Relaxed structures from a DFT study of these cases:
- an N dangling bond (backed by two Si) with O in place of the N near the interface of nitrided SiO2 on Si(001)
- an N dangling bond (backed by two Si) near the interface of nitrided SiO2 on Si(001)

They can include metastable forms and reference structures, such as a clean host or a free molecule. Learned potentials proposed many of the starting structures, and made any amorphous part.

A periodic cell (H4N8O80Si169), relaxed in r2SCAN:
261
Lattice="12.1738 0 0 0 12.1738 0 0.1774 0.0424 29.7856" pbc="T T T"
O 0.756 5.773 0.122
O 4.871 9.864 0.153
O 7.235 2.511 0.304
Si 10.697 11.726 0.342
Si 1.614 0.287 0.353
Si 4.043 5.384 0.55
Si 8.761 3.02 0.567
O 1.289 3.419 0.647
Si 10.763 7.874 0.591
Si 6.358 10.404 0.609
Si 5.778 1.894 0.673
Si 8.484 6.994 0.729
Si 3.425 9.29 0.709
Si 0.08 6.339 1.549
Si 1.423 2.206 1.74
Si 9.802 1.253 1.757
Si 10.947 9.871 1.804
Si 4.869 3.664 1.898
Si 8.61 4.955 1.875
Si 3.762 7.299 1.863
Si 7.352 8.661 1.885
Si 6.093 0.04 2.035
Si 2.421 10.94 1.961
Si 11.659 1.838 3.107
Si 10.562 5.434 3.079
Si 1.845 6.758 3.115
Si 8.029 0.614 3.232
Si 3.09 2.968 3.244
Si 6.744 4.323 3.199
Si 5.562 7.929 3.231
Si 9.167 9.286 3.24
Si 0.6 10.3 3.242
Si 4.23 11.638 3.316
Si 9.857 7.324 4.437
Si 0.042 0.021 4.533
Si 7.382 2.477 4.54
Si 11.061 3.649 4.52
Si 2.435 4.883 4.478
Si 6.153 6.113 4.592
Si 1.255 8.504 4.583
Si 4.897 9.756 4.574
Si 3.699 1.25 4.695
Si 8.582 11.022 4.665
Si 9.213 3.081 5.892
Si 0.667 4.28 5.909
Si 4.274 5.491 5.875
Si 8.029 6.723 5.866
Si 11.602 7.916 5.914
Si 3.087 9.131 5.931
Si 6.724 10.377 5.943
Si 1.838 0.621 5.96
Si 5.576 1.861 5.953
Si 10.434 11.611 5.963
Si 6.142 0.023 7.309
Si 9.807 1.268 7.288
Si 1.261 2.472 7.294
Si 4.918 3.694 7.276
Si 8.604 4.91 7.262
Si 0.048 6.102 7.276
Si 3.693 7.299 7.278
Si 7.377 8.532 7.257
Si 11.023 9.749 7.286
Si 2.475 10.956 7.289
Si 7.985 0.629 8.639
Si 3.095 3.073 8.645
Si 6.754 4.316 8.622
Si 10.41 5.516 8.648
Si 5.539 7.913 8.619
Si 9.185 9.15 8.637
Si 4.302 11.58 8.643
Si 11.619 1.871 8.659
Si 1.871 6.707 8.65
Si 0.671 10.337 8.659
Si 0.062 0.013 9.98
Si 3.685 1.234 9.989
Si 7.368 2.47 9.962
Si 11.029 3.706 10.007
Si 2.506 4.902 10.027
Si 6.152 6.123 10.023
Si 9.789 7.335 10.021
Si 1.263 8.514 10.038
Si 4.904 9.735 9.988
Si 8.579 10.97 9.999
Si 5.529 1.856 11.298
Si 9.191 3.096 11.323
Si 6.732 10.346 11.332
Si 10.424 11.571 11.336
Si 1.871 0.606 11.364
Si 0.682 4.288 11.382
Si 4.327 5.544 11.406
Si 7.973 6.722 11.399
Si 11.601 7.932 11.407
Si 3.088 9.127 11.394
Si 9.839 1.262 12.621
Si 6.082 12.185 12.633
Si 1.31 2.445 12.715
Si 4.985 3.678 12.681
Si 8.588 4.874 12.746
Si 7.341 8.555 12.747
Si 2.425 10.943 12.749
Si 12.219 6.095 12.758
Si 3.711 7.359 12.83
Si 10.998 9.779 12.762
Si 7.96 0.663 13.852
Si 11.648 1.818 14.042
Si 3.186 3.058 14.02
Si 4.271 11.561 14.039
Si 6.771 4.254 14.113
Si 10.416 5.42 14.126
Si 1.828 6.736 14.149
Si 9.16 9.185 14.101
Si 5.568 7.981 14.2
Si 0.613 10.358 14.195
Si 8.526 11.136 15.307
Si 3.756 1.231 15.383
Si 7.409 2.362 15.359
Si 2.522 4.844 15.372
Si 9.788 7.291 15.378
Si 12.186 0.053 15.531
Si 11.043 3.57 15.492
Si 6.165 6.049 15.5
Si 1.181 8.527 15.6
Si 4.959 9.887 15.554
Si 5.755 1.287 16.626
Si 1.865 0.919 16.741
Si 9.364 2.416 16.673
Si 0.878 3.87 16.715
Si 4.171 5.821 16.73
Si 7.932 6.975 16.729
Si 6.618 11.229 16.698
Si 10.113 12.18 16.695
Si 3.187 8.893 16.808
Si 11.378 8.073 16.888
H 10.79 9.441 16.944
O 3.711 7.36 17.033
O 7.25 8.491 17.019
O 1.39 2.406 17.285
H 5.583 1.849 17.992
O 0.716 4.885 17.98
O 2.33 12.153 18.007
O 9.018 3.22 18.107
O 4.231 5.166 18.228
N 9.959 11.345 18.245
O 0.413 10.478 18.381
N 7.182 10.806 18.361
Si 7.04 9.102 18.524
N 3.008 9.489 18.451
Si 1.952 10.797 18.82
Si 8.412 6.689 19.027
O 5.567 8.728 19.037
Si 8.472 11.668 19.101
Si 11.194 7.469 19.244
Si 11.197 10.581 19.209
O 8.196 1.097 19.294
O 8.136 8.284 19.418
Si 8.38 2.701 19.508
Si 0.84 5.227 19.554
O 7.144 5.846 19.553
Si 4.07 8.74 19.617
Si 3.809 5.592 19.743
N 9.951 6.209 19.684
O 0.432 6.797 19.732
O 6.905 3.291 19.888
O 3.708 7.195 19.955
O 2.342 4.979 20.089
N 10.966 9.021 20.054
O 11.884 4.354 20.319
O 1.957 11.034 20.417
O 11.338 11.704 20.393
Si 6.546 4.733 20.551
O 8.759 11.147 20.616
Si 10.361 4.803 20.715
O 4.948 4.925 20.687
N 9.394 3.302 20.795
O 4.041 9.625 20.98
Si 10.086 11.672 21.426
Si 2.907 10.579 21.644
Si 10.729 9.013 21.791
O 7.337 4.994 21.946
O 9.821 0.896 22.091
O 9.414 8.195 22.249
Si 9.303 2.4 22.304
O 10.466 5.339 22.266
O 3.459 11.946 22.3
O 10.484 10.496 22.434
O 12.029 8.46 22.589
O 2.151 9.71 22.764
O 7.832 2.244 23.008
O 5.835 0.509 23.062
O 10.37 2.999 23.344
Si 7.039 5.641 23.396
O 5.441 5.533 23.472
Si 4.301 0.317 23.553
O 0.406 4.438 23.622
Si 10.972 4.479 23.55
O 7.435 7.205 23.563
Si 0.938 9.096 23.616
Si 8.744 8.157 23.736
Si 6.978 1.231 23.962
O 2.885 5.232 24
O 3.846 1.765 24.157
O 8.398 9.636 24.338
O 7.926 0.075 24.53
O 7.771 4.761 24.545
Si 4.359 5.424 24.636
O 1.427 7.9 24.586
O 0.352 10.254 24.569
Si 1.564 4.636 24.721
H 9.674 7.511 24.654
O 4.167 11.384 24.729
O 10.353 5 24.946
Si 8.73 11.009 25.149
O 10.286 11.46 25.09
O 6.186 1.958 25.211
Si 4.631 2.452 25.434
O 4.654 4.075 25.485
O 4.489 6.783 25.504
O 1.874 3.289 25.55
Si 8.945 4.602 25.655
Si 11.654 10.909 25.743
O 1.096 5.65 25.868
O 5.361 9.376 25.892
Si 0.889 7.223 25.956
Si 4.359 10.644 26.136
O 11.489 7.44 26.21
O 8.999 3.092 26.253
Si 5.247 7.85 26.463
O 0.361 12.033 26.494
O 2.973 9.994 26.693
O 8.336 10.841 26.711
O 6.718 7.325 26.795
N 3.778 2.037 26.895
O 8.692 5.612 26.872
O 11.223 9.879 26.906
Si 2.297 2.925 27.074
O 1.676 7.787 27.235
O 9.188 8.179 27.22
O 4.85 11.734 27.243
Si 10.787 8.392 27.306
O 10.815 1.506 27.422
Si 8.13 6.986 27.48
Si 9.39 2.233 27.572
O 1.161 2.015 27.736
Si 2.855 8.742 27.726
Si 12.246 0.843 27.752
O 8.314 1.038 27.842
O 4.28 7.952 27.764
Si 4.209 0.831 28.043
O 2.346 4.238 28.05
Si 8.438 11.609 28.125
O 9.519 3.251 28.832
O 11.313 8.074 28.786
O 2.926 0.379 28.938
O 9.843 11.349 28.913
O 5.297 1.461 29.049
O 7.272 10.984 29.044
O 7.93 6.796 29.058
H 5.128 5.628 29.175
O 2.558 9.205 29.233
N 0.2 0.114 29.341
Si 2.1 4.7 29.602

A periodic cell (H4N8O80Si169, charge +1, net moment 1 μB), relaxed in r2SCAN:
261
Lattice="12.1738 0 0 0 12.1738 0 0.1774 0.0424 29.7856" pbc="T T T"
O 0.755 5.767 0.124
O 4.873 9.863 0.16
Si 1.617 0.28 0.344
O 7.238 2.507 0.317
Si 10.701 11.726 0.333
Si 4.041 5.38 0.54
Si 8.764 3.02 0.562
O 1.291 3.411 0.644
Si 10.765 7.876 0.584
Si 6.36 10.406 0.602
Si 5.777 1.892 0.665
Si 8.485 6.995 0.721
Si 3.424 9.288 0.7
Si 0.083 6.341 1.545
Si 1.425 2.204 1.741
Si 9.806 1.253 1.761
Si 10.947 9.872 1.807
Si 4.87 3.667 1.9
Si 8.611 4.957 1.879
Si 3.763 7.293 1.863
Si 7.354 8.661 1.888
Si 6.094 0.039 2.043
Si 2.422 10.938 1.964
Si 11.662 1.837 3.107
Si 10.564 5.435 3.076
Si 1.845 6.759 3.113
Si 8.032 0.614 3.229
Si 3.094 2.968 3.244
Si 6.746 4.32 3.196
Si 5.561 7.929 3.227
Si 9.168 9.287 3.239
Si 0.599 10.302 3.24
Si 4.231 11.635 3.315
Si 9.859 7.321 4.442
Si 0.043 0.023 4.541
Si 7.382 2.477 4.547
Si 11.064 3.651 4.522
Si 2.437 4.886 4.482
Si 6.154 6.112 4.594
Si 1.258 8.503 4.586
Si 4.901 9.753 4.581
Si 3.699 1.252 4.699
Si 8.583 11.023 4.671
Si 9.217 3.08 5.892
Si 0.669 4.28 5.91
Si 4.277 5.491 5.875
Si 8.029 6.722 5.866
Si 11.604 7.918 5.915
Si 3.087 9.131 5.932
Si 6.726 10.379 5.946
Si 1.84 0.621 5.963
Si 5.578 1.858 5.955
Si 10.435 11.609 5.966
Si 6.143 0.022 7.316
Si 9.808 1.268 7.293
Si 1.262 2.473 7.3
Si 4.918 3.693 7.279
Si 8.605 4.908 7.266
Si 0.051 6.102 7.281
Si 3.695 7.299 7.283
Si 7.379 8.53 7.262
Si 11.024 9.749 7.293
Si 2.477 10.956 7.295
Si 7.987 0.629 8.642
Si 3.096 3.074 8.649
Si 6.756 4.314 8.622
Si 10.411 5.517 8.649
Si 5.54 7.914 8.621
Si 9.187 9.149 8.641
Si 4.303 11.579 8.648
Si 11.621 1.871 8.662
Si 1.872 6.707 8.653
Si 0.672 10.337 8.663
Si 0.063 0.013 9.985
Si 3.686 1.234 9.992
Si 7.368 2.469 9.967
Si 11.03 3.706 10.01
Si 2.508 4.902 10.031
Si 6.153 6.122 10.024
Si 9.791 7.335 10.026
Si 1.264 8.514 10.041
Si 4.905 9.734 9.993
Si 8.58 10.969 10.002
Si 5.53 1.856 11.3
Si 9.192 3.097 11.325
Si 6.733 10.346 11.334
Si 10.424 11.57 11.338
Si 1.874 0.607 11.367
Si 0.684 4.289 11.385
Si 4.329 5.544 11.407
Si 7.974 6.722 11.401
Si 11.603 7.933 11.41
Si 3.088 9.127 11.397
Si 9.839 1.262 12.623
Si 6.082 12.185 12.635
Si 1.31 2.444 12.716
Si 4.986 3.678 12.681
Si 8.587 4.875 12.746
Si 7.342 8.555 12.748
Si 12.219 6.095 12.758
Si 3.714 7.359 12.831
Si 10.998 9.779 12.764
Si 2.424 10.943 12.751
Si 7.96 0.663 13.853
Si 11.649 1.817 14.044
Si 3.188 3.057 14.021
Si 4.27 11.561 14.04
Si 6.772 4.254 14.115
Si 10.417 5.421 14.128
Si 9.158 9.184 14.104
Si 1.829 6.735 14.151
Si 5.568 7.981 14.203
Si 0.613 10.358 14.197
Si 8.526 11.136 15.307
Si 3.756 1.23 15.384
Si 7.41 2.362 15.36
Si 2.522 4.842 15.369
Si 9.79 7.291 15.378
Si 12.185 0.052 15.532
Si 11.043 3.57 15.491
Si 6.168 6.05 15.498
Si 1.179 8.525 15.598
Si 4.961 9.888 15.555
Si 5.755 1.291 16.628
Si 1.865 0.917 16.742
Si 9.366 2.415 16.676
Si 0.88 3.87 16.718
Si 4.171 5.821 16.733
Si 7.933 6.977 16.733
Si 6.616 11.232 16.701
Si 10.112 12.179 16.698
Si 3.185 8.893 16.81
Si 11.377 8.074 16.89
H 10.79 9.442 16.932
O 3.71 7.36 17.021
O 7.251 8.493 17.015
O 1.389 2.405 17.281
H 5.581 1.857 17.991
O 0.718 4.887 17.976
O 2.33 12.149 18.004
O 9.018 3.221 18.104
O 4.228 5.166 18.227
N 9.958 11.344 18.244
N 3.005 9.487 18.448
O 0.409 10.478 18.377
N 7.182 10.808 18.358
Si 7.039 9.103 18.522
Si 1.949 10.795 18.82
Si 8.411 6.691 19.032
O 5.564 8.729 19.026
Si 8.471 11.669 19.103
Si 11.193 7.47 19.249
Si 11.196 10.582 19.212
O 8.194 1.098 19.289
O 8.135 8.287 19.416
Si 8.38 2.702 19.508
Si 0.84 5.228 19.554
O 7.141 5.848 19.55
Si 4.069 8.74 19.617
Si 3.808 5.592 19.745
N 9.95 6.211 19.684
O 0.433 6.799 19.728
O 6.905 3.293 19.883
O 3.708 7.195 19.95
O 2.341 4.979 20.088
N 10.964 9.022 20.054
O 11.882 4.354 20.313
O 1.953 11.03 20.416
O 11.336 11.707 20.393
Si 6.545 4.734 20.55
O 8.759 11.148 20.616
Si 10.361 4.803 20.715
O 4.947 4.925 20.686
N 9.393 3.303 20.793
O 4.043 9.628 20.977
Si 10.085 11.674 21.428
Si 2.906 10.578 21.643
Si 10.728 9.014 21.793
O 7.338 4.996 21.943
O 9.818 0.898 22.092
O 9.413 8.195 22.25
Si 9.301 2.401 22.304
O 10.467 5.341 22.264
O 3.457 11.946 22.297
O 10.483 10.497 22.434
O 12.029 8.459 22.587
O 2.154 9.706 22.763
O 7.829 2.247 23.005
O 5.834 0.508 23.06
O 10.367 3.002 23.345
Si 7.037 5.642 23.394
Si 4.3 0.318 23.549
Si 10.972 4.48 23.548
O 5.44 5.529 23.472
O 0.406 4.438 23.619
O 7.43 7.207 23.561
Si 0.939 9.093 23.613
Si 8.74 8.157 23.735
Si 6.977 1.232 23.958
O 2.884 5.229 24
O 3.845 1.767 24.154
O 8.396 9.637 24.338
O 7.927 0.079 24.529
O 7.772 4.764 24.544
Si 4.357 5.422 24.635
O 1.426 7.897 24.585
O 0.354 10.251 24.567
Si 1.562 4.634 24.718
H 9.668 7.511 24.657
O 4.164 11.388 24.728
O 10.355 5.004 24.945
Si 8.73 11.01 25.144
O 10.287 11.46 25.09
O 6.186 1.958 25.21
Si 4.633 2.452 25.428
O 1.87 3.284 25.548
O 4.652 4.075 25.488
O 4.489 6.78 25.506
Si 8.947 4.606 25.65
Si 11.655 10.907 25.738
O 1.095 5.646 25.869
O 5.358 9.374 25.888
Si 0.888 7.219 25.953
Si 4.358 10.642 26.13
O 11.488 7.437 26.211
O 9.001 3.095 26.251
Si 5.246 7.849 26.459
O 0.362 12.031 26.491
O 2.971 9.996 26.692
O 8.337 10.844 26.709
O 6.718 7.328 26.799
N 3.779 2.034 26.893
O 8.694 5.612 26.872
O 11.225 9.88 26.907
Si 2.298 2.922 27.068
O 1.673 7.785 27.235
O 9.189 8.181 27.23
O 4.853 11.727 27.244
Si 10.789 8.393 27.302
O 10.818 1.509 27.429
Si 8.13 6.986 27.476
Si 9.392 2.236 27.566
Si 12.249 0.843 27.743
O 1.167 2.011 27.742
Si 2.853 8.741 27.719
O 8.316 1.043 27.847
O 4.28 7.953 27.764
Si 4.211 0.828 28.034
O 2.347 4.235 28.047
Si 8.439 11.613 28.118
O 9.518 3.253 28.831
O 11.318 8.079 28.785
O 2.934 0.374 28.941
O 9.842 11.351 28.914
O 5.299 1.458 29.047
O 7.275 10.99 29.045
O 7.928 6.792 29.058
H 5.129 5.621 29.169
O 2.558 9.204 29.23
N 0.204 0.112 29.34
Si 2.097 4.694 29.595

A periodic cell (H4N8O80Si169), relaxed in HSE06:
261
Lattice="12.1738 0 0 0 12.1738 0 0.1774 0.0424 29.7856" pbc="T T T"
O 0.745 5.758 0.152
O 4.885 9.85 0.175
O 7.234 2.514 0.338
Si 1.613 0.295 0.364
Si 10.702 11.736 0.353
Si 8.759 3.021 0.588
Si 4.029 5.376 0.577
Si 10.763 7.877 0.614
Si 6.366 10.401 0.625
Si 5.776 1.897 0.689
O 1.283 3.409 0.674
Si 3.435 9.285 0.72
Si 8.493 6.989 0.752
Si 0.076 6.338 1.571
Si 9.803 1.255 1.775
Si 1.419 2.201 1.765
Si 10.947 9.879 1.817
Si 4.869 3.662 1.919
Si 8.611 4.953 1.899
Si 3.759 7.296 1.882
Si 7.354 8.658 1.9
Si 6.092 0.038 2.047
Si 2.423 10.938 1.964
Si 11.657 1.837 3.126
Si 10.563 5.435 3.096
Si 1.843 6.759 3.132
Si 8.028 0.612 3.243
Si 6.743 4.322 3.216
Si 5.563 7.926 3.243
Si 9.168 9.287 3.25
Si 0.603 10.3 3.25
Si 3.09 2.966 3.262
Si 4.228 11.638 3.324
Si 9.858 7.326 4.445
Si 0.043 0.018 4.543
Si 11.063 3.65 4.534
Si 2.436 4.884 4.489
Si 7.383 2.474 4.55
Si 6.153 6.113 4.604
Si 1.255 8.506 4.594
Si 4.897 9.756 4.58
Si 3.7 1.246 4.707
Si 8.582 11.022 4.675
Si 9.213 3.08 5.9
Si 0.67 4.28 5.919
Si 4.274 5.49 5.883
Si 8.031 6.724 5.872
Si 11.602 7.917 5.921
Si 3.089 9.13 5.937
Si 6.723 10.376 5.948
Si 1.838 0.619 5.968
Si 5.578 1.859 5.961
Si 10.435 11.609 5.97
Si 6.144 0.021 7.314
Si 9.81 1.267 7.291
Si 1.263 2.47 7.3
Si 4.919 3.693 7.28
Si 8.604 4.91 7.266
Si 0.049 6.102 7.28
Si 3.694 7.298 7.282
Si 7.377 8.531 7.26
Si 11.023 9.749 7.292
Si 2.477 10.954 7.293
Si 7.988 0.628 8.64
Si 3.097 3.071 8.648
Si 6.755 4.315 8.623
Si 10.412 5.516 8.649
Si 5.541 7.912 8.62
Si 9.185 9.148 8.638
Si 4.304 11.578 8.645
Si 11.621 1.87 8.661
Si 1.873 6.706 8.651
Si 0.673 10.334 8.661
Si 3.688 1.232 9.988
Si 7.37 2.469 9.96
Si 11.032 3.706 10.005
Si 2.508 4.901 10.026
Si 6.153 6.122 10.022
Si 9.79 7.334 10.019
Si 1.264 8.512 10.036
Si 4.905 9.732 9.986
Si 8.581 10.968 9.996
Si 0.066 12.186 9.977
Si 5.532 1.854 11.294
Si 9.194 3.096 11.318
Si 6.735 10.345 11.326
Si 10.428 11.567 11.329
Si 1.875 0.604 11.359
Si 0.683 4.288 11.379
Si 4.328 5.542 11.403
Si 7.975 6.72 11.395
Si 11.603 7.93 11.401
Si 3.09 9.124 11.389
Si 9.842 1.26 12.608
Si 6.085 12.183 12.626
Si 1.315 2.443 12.706
Si 4.989 3.676 12.674
Si 8.59 4.873 12.74
Si 7.343 8.554 12.738
Si 2.427 10.939 12.74
Si 12.218 6.094 12.752
Si 3.713 7.357 12.824
Si 11.001 9.776 12.752
Si 7.965 0.66 13.838
Si 11.65 1.814 14.026
Si 3.191 3.054 14.01
Si 4.274 11.555 14.028
Si 6.774 4.251 14.104
Si 10.417 5.419 14.122
Si 1.828 6.735 14.14
Si 9.164 9.182 14.087
Si 5.571 7.979 14.189
Si 0.616 10.354 14.183
Si 7.414 2.355 15.344
Si 8.536 11.133 15.289
Si 3.759 1.224 15.368
Si 2.522 4.841 15.358
Si 9.787 7.294 15.371
Si 12.191 0.052 15.512
Si 11.045 3.562 15.475
Si 6.168 6.05 15.486
Si 4.965 9.882 15.541
Si 1.182 8.526 15.591
Si 5.762 1.273 16.601
Si 1.867 0.914 16.725
Si 9.368 2.404 16.656
Si 0.879 3.861 16.697
Si 4.171 5.824 16.709
Si 7.928 6.978 16.721
Si 6.629 11.219 16.673
Si 10.12 12.178 16.675
Si 3.191 8.895 16.798
Si 11.375 8.086 16.875
H 10.792 9.457 16.925
O 3.713 7.362 17.006
O 7.236 8.485 17.012
O 1.392 2.399 17.261
H 5.588 1.832 17.967
O 0.714 4.872 17.96
O 2.325 12.146 17.99
O 9.027 3.208 18.088
O 4.23 5.171 18.205
N 9.971 11.35 18.226
N 7.197 10.807 18.334
N 3.014 9.49 18.44
O 0.42 10.465 18.379
Si 7.041 9.106 18.513
Si 1.958 10.796 18.812
Si 8.413 6.691 19.017
O 5.571 8.756 19.042
Si 8.482 11.672 19.076
Si 11.189 7.471 19.23
Si 11.199 10.577 19.195
O 8.203 1.098 19.273
O 8.132 8.281 19.402
Si 8.387 2.701 19.49
Si 0.839 5.227 19.529
O 7.158 5.839 19.55
Si 4.071 8.743 19.61
Si 3.813 5.593 19.719
N 9.953 6.212 19.671
O 0.429 6.795 19.699
O 6.913 3.29 19.871
O 3.722 7.194 19.933
N 10.96 9.02 20.042
O 2.342 4.989 20.063
O 11.886 4.358 20.298
O 1.973 11.043 20.406
O 11.345 11.7 20.375
Si 6.549 4.728 20.539
O 8.768 11.154 20.588
Si 10.367 4.805 20.702
O 4.95 4.921 20.658
N 9.393 3.309 20.78
O 4.027 9.611 20.982
Si 10.091 11.678 21.399
Si 2.902 10.575 21.642
Si 10.719 9.024 21.779
O 7.321 4.985 21.943
O 9.831 0.905 22.054
O 9.406 8.213 22.248
Si 9.307 2.4 22.287
O 10.481 5.33 22.253
O 3.462 11.931 22.31
O 10.476 10.507 22.413
O 12.016 8.478 22.582
O 2.133 9.714 22.758
O 7.843 2.228 23
O 5.83 0.512 23.057
O 10.376 2.994 23.325
Si 7.032 5.641 23.39
Si 10.971 4.473 23.544
O 5.434 5.548 23.466
Si 4.304 0.306 23.56
O 0.402 4.439 23.643
O 7.443 7.199 23.554
Si 0.919 9.111 23.613
Si 8.738 8.167 23.732
Si 6.975 1.229 23.955
O 2.882 5.248 24.009
O 3.838 1.747 24.168
O 8.379 9.638 24.345
O 7.91 0.071 24.535
O 7.757 4.76 24.542
Si 4.361 5.429 24.634
H 9.676 7.532 24.65
O 1.389 7.917 24.591
O 0.341 10.274 24.563
Si 1.565 4.649 24.732
O 4.188 11.375 24.737
O 10.331 4.992 24.929
O 10.269 11.45 25.093
O 6.18 1.961 25.196
Si 8.713 11.008 25.157
Si 4.628 2.45 25.431
O 4.655 4.072 25.465
O 4.51 6.778 25.511
O 1.886 3.309 25.564
Si 8.93 4.603 25.652
Si 11.638 10.907 25.745
O 1.105 5.667 25.876
O 5.359 9.375 25.92
Si 0.875 7.235 25.964
O 11.477 7.42 26.239
Si 4.364 10.648 26.152
O 8.993 3.104 26.272
Si 5.243 7.848 26.48
O 0.33 12.029 26.508
O 2.979 10.004 26.71
O 8.331 10.855 26.723
O 6.709 7.333 26.843
N 3.786 2.052 26.903
O 8.676 5.619 26.86
O 11.216 9.862 26.895
Si 2.3 2.931 27.084
O 1.659 7.817 27.235
O 9.183 8.174 27.236
Si 10.779 8.386 27.322
O 4.84 11.747 27.254
O 10.818 1.533 27.443
Si 8.127 6.982 27.5
Si 9.388 2.246 27.59
O 1.166 2.006 27.721
Si 2.85 8.749 27.733
Si 12.239 0.849 27.76
O 4.26 7.939 27.765
O 8.322 1.044 27.858
Si 4.209 0.848 28.056
O 2.338 4.227 28.079
Si 8.444 11.617 28.139
O 11.296 8.088 28.808
O 9.508 3.256 28.854
O 9.85 11.365 28.922
O 2.929 0.408 28.958
O 5.294 1.475 29.064
O 7.957 6.776 29.077
O 7.292 10.984 29.069
H 5.105 5.62 29.197
O 2.571 9.203 29.244
N 0.201 0.129 29.353
Si 2.088 4.689 29.629
